Relaxed structures: P63/mmc Ta2GaC(0001) on R-3m Bi3Se4(0001)

13 cells of Ta2GaC(0001) on 7 of Bi3Se4(0001), with [52-70] along [41-50]; the film is strained by +2.5% and +2.5% in the plane and −2.6% along its normal. The learned potential PET-MAD placed the film on the substrate, for up to three pairs of terminations. DFT then relaxed up to 6 Å on each side of the interface, with the rest of the substrate held and the rest of the film rigid, and the same atoms of each slab alone.

The interface (21 Bi, 26 C, 26 Ga, 28 Se and 52 Ta atoms), relaxed in r2SCAN+rVV10:
153
Lattice="-2.1635 11.242 0 -8.6541 -7.4947 0 0 0 38.4" pbc="T T F"
Se -6.493 -3.745 7.505
Se -8.656 0.002 7.505
Se -4.329 0.002 7.505
Se -0.002 0.002 7.505
Se -6.493 3.749 7.505
Se -2.166 3.749 7.505
Se -4.329 7.497 7.505
Bi -8.653 -4.996 8.899
Bi -6.49 -1.249 8.899
Bi -2.163 -1.249 8.899
Bi -8.653 2.499 8.899
Bi -4.326 2.499 8.899
Bi -6.49 6.246 8.899
Bi -2.163 6.246 8.899
Se -8.655 -2.497 10.883
Se -4.328 -2.497 10.883
Se -6.492 1.25 10.883
Se -2.164 1.25 10.883
Se -8.655 4.998 10.883
Se -4.328 4.998 10.883
Se -2.164 8.745 10.883
Bi -6.491 -3.747 12.514
Bi -8.654 0 12.514
Bi -4.327 0 12.514
Bi 0 0 12.514
Bi -6.491 3.747 12.514
Bi -2.163 3.747 12.514
Bi -4.327 7.495 12.514
Se -2.159 -1.222 13.998
Se -8.661 2.489 14.023
Se -4.301 2.49 14.012
Se -6.464 6.275 14.017
Se -8.655 -5.006 14.097
Se -6.506 -1.243 14.134
Se -2.125 6.24 14.13
Bi -8.62 -2.565 15.486
Bi -4.016 -2.012 17.337
Bi -6.727 3.824 17.301
Bi -9.917 4.035 17.314
Bi -5.927 -4.561 17.352
Bi -5.356 0.899 17.386
Bi -3.027 8.88 17.359
Se -2.225 0.566 17.933
Se -8.54 1.125 17.928
Se -3.603 3.466 17.945
Se -9.061 -4.323 17.99
Se -7.169 -1.711 18.009
Se -1.716 6.063 17.983
Se -4.874 6.387 17.958
Ta -7.398 -3.545 19.814
Ta -2.38 -1.25 19.798
Ta -5.534 -0.934 19.831
Ta -8.702 -0.668 19.793
Ta -0.579 1.346 19.802
Ta -3.703 1.646 19.795
Ta -6.898 1.933 19.779
Ta -10.029 2.224 19.775
Ta -1.914 4.244 19.792
Ta -5.046 4.567 19.789
Ta -8.225 4.798 19.768
Ta -3.224 7.114 19.822
Ta -6.396 7.4 19.809
C -7.538 -5.397 20.969
C -5.713 -2.759 20.994
C -8.88 -2.494 20.993
C -0.726 -0.487 20.978
C -3.868 -0.199 20.987
C -7.02 0.123 20.981
C -2.057 2.399 20.988
C -5.23 2.703 20.962
C -8.382 2.992 20.96
C -3.401 5.304 20.996
C -6.582 5.591 20.967
C -1.555 7.913 20.982
C -4.73 8.168 20.986
Ta -6.723 3.77 22.146
Ta -5.894 -4.607 22.161
Ta -9.049 -4.325 22.16
Ta -4.046 -2.014 22.169
Ta -7.218 -1.709 22.169
Ta -2.219 0.581 22.173
Ta -5.379 0.886 22.155
Ta -8.535 1.168 22.158
Ta -3.562 3.472 22.153
Ta -9.875 4.037 22.162
Ta -1.72 6.068 22.159
Ta -4.895 6.351 22.174
Ta -3.049 8.947 22.161
Ga -7.38 -3.544 24.281
Ga -2.388 -1.238 24.281
Ga -5.55 -0.95 24.281
Ga -8.712 -0.661 24.281
Ga -0.557 1.356 24.281
Ga -3.719 1.645 24.281
Ga -6.881 1.933 24.281
Ga -10.043 2.221 24.281
Ga -1.888 4.239 24.281
Ga -5.05 4.527 24.281
Ga -8.212 4.815 24.281
Ga -3.22 7.122 24.281
Ga -6.382 7.41 24.281
Ta -5.888 -4.598 26.385
Ta -9.05 -4.31 26.385
Ta -4.057 -2.004 26.385
Ta -7.22 -1.716 26.385
Ta -2.227 0.59 26.385
Ta -5.389 0.878 26.385
Ta -8.551 1.167 26.385
Ta -3.558 3.473 26.385
Ta -6.72 3.761 26.385
Ta -9.882 4.049 26.385
Ta -1.728 6.067 26.385
Ta -4.889 6.355 26.385
Ta -3.059 8.95 26.385
C -7.55 -5.366 27.598
C -5.719 -2.771 27.598
C -8.881 -2.483 27.598
C -0.726 -0.465 27.598
C -3.888 -0.177 27.598
C -7.051 0.111 27.598
C -2.058 2.417 27.598
C -5.22 2.705 27.598
C -8.382 2.994 27.598
C -3.389 5.3 27.598
C -6.551 5.588 27.598
C -1.558 7.894 27.598
C -4.721 8.182 27.598
Ta -7.385 -3.54 28.798
Ta -2.392 -1.234 28.798
Ta -5.554 -0.946 28.798
Ta -8.716 -0.657 28.798
Ta -0.561 1.36 28.798
Ta -3.724 1.649 28.798
Ta -6.886 1.937 28.798
Ta -10.048 2.225 28.798
Ta -1.893 4.243 28.798
Ta -5.055 4.531 28.798
Ta -8.217 4.819 28.798
Ta -3.224 7.125 28.798
Ta -6.386 7.414 28.798
Ga -5.881 -4.597 30.887
Ga -9.044 -4.309 30.887
Ga -4.051 -2.003 30.887
Ga -7.213 -1.715 30.887
Ga -2.22 0.591 30.887
Ga -5.382 0.88 30.887
Ga -8.544 1.168 30.887
Ga -3.552 3.474 30.887
Ga -6.714 3.762 30.887
Ga -9.876 4.05 30.887
Ga -1.721 6.068 30.887
Ga -4.883 6.356 30.887
Ga -3.052 8.951 30.887

The strained slab of P63/mmc Ta2GaC(0001) alone (26 C, 26 Ga and 52 Ta atoms), relaxed in r2SCAN+rVV10:
104
Lattice="-2.1635 11.242 0 -8.6541 -7.4947 0 0 0 25.6" pbc="T T F"
Ta -7.385 -3.556 7.282
Ta -2.393 -1.25 7.282
Ta -5.555 -0.962 7.282
Ta -8.717 -0.674 7.282
Ta -0.562 1.344 7.282
Ta -3.724 1.632 7.282
Ta -6.886 1.921 7.282
Ta -10.048 2.209 7.282
Ta -1.893 4.227 7.282
Ta -5.055 4.515 7.282
Ta -8.217 4.803 7.282
Ta -3.225 7.109 7.282
Ta -6.387 7.397 7.282
C -7.556 -5.385 8.412
C -5.725 -2.791 8.412
C -8.887 -2.503 8.412
C -0.732 -0.485 8.412
C -3.894 -0.197 8.412
C -7.056 0.092 8.412
C -2.064 2.398 8.412
C -5.226 2.686 8.412
C -8.388 2.974 8.412
C -3.395 5.28 8.412
C -6.557 5.569 8.412
C -1.564 7.875 8.412
C -4.726 8.163 8.412
Ta -5.894 -4.62 9.629
Ta -9.056 -4.332 9.629
Ta -4.063 -2.026 9.629
Ta -7.225 -1.738 9.629
Ta -2.232 0.568 9.629
Ta -5.394 0.857 9.629
Ta -8.556 1.145 9.629
Ta -3.564 3.451 9.629
Ta -6.726 3.739 9.629
Ta -9.888 4.027 9.629
Ta -1.733 6.045 9.629
Ta -4.895 6.333 9.629
Ta -3.064 8.928 9.629
Ga -7.389 -3.553 11.741
Ga -2.397 -1.247 11.741
Ga -5.559 -0.958 11.741
Ga -8.721 -0.67 11.741
Ga -0.566 1.348 11.741
Ga -3.728 1.636 11.741
Ga -6.89 1.924 11.741
Ga -10.052 2.212 11.741
Ga -1.897 4.23 11.741
Ga -5.059 4.518 11.741
Ga -8.221 4.807 11.741
Ga -3.229 7.113 11.741
Ga -6.391 7.401 11.741
Ta -5.897 -4.607 13.845
Ta -9.059 -4.319 13.845
Ta -4.066 -2.013 13.845
Ta -7.229 -1.725 13.845
Ta -2.236 0.581 13.845
Ta -5.398 0.87 13.845
Ta -8.56 1.158 13.845
Ta -3.567 3.464 13.845
Ta -6.729 3.752 13.845
Ta -9.891 4.04 13.845
Ta -1.736 6.058 13.845
Ta -4.899 6.347 13.845
Ta -3.068 8.941 13.845
C -7.559 -5.375 15.058
C -5.728 -2.78 15.058
C -8.89 -2.492 15.058
C -0.735 -0.474 15.058
C -3.897 -0.186 15.058
C -7.06 0.102 15.058
C -2.067 2.408 15.058
C -5.229 2.696 15.058
C -8.391 2.985 15.058
C -3.398 5.291 15.058
C -6.56 5.579 15.058
C -1.567 7.885 15.058
C -4.729 8.173 15.058
Ta -7.394 -3.549 16.258
Ta -2.401 -1.243 16.258
Ta -5.563 -0.955 16.258
Ta -8.725 -0.666 16.258
Ta -0.571 1.352 16.258
Ta -3.733 1.64 16.258
Ta -6.895 1.928 16.258
Ta -10.057 2.216 16.258
Ta -1.902 4.234 16.258
Ta -5.064 4.522 16.258
Ta -8.226 4.811 16.258
Ta -3.233 7.117 16.258
Ta -6.395 7.405 16.258
Ga -5.891 -4.606 18.347
Ga -9.053 -4.318 18.347
Ga -4.06 -2.012 18.347
Ga -7.222 -1.724 18.347
Ga -2.229 0.583 18.347
Ga -5.391 0.871 18.347
Ga -8.553 1.159 18.347
Ga -3.561 3.465 18.347
Ga -6.723 3.753 18.347
Ga -9.885 4.042 18.347
Ga -1.73 6.059 18.347
Ga -4.892 6.348 18.347
Ga -3.061 8.942 18.347
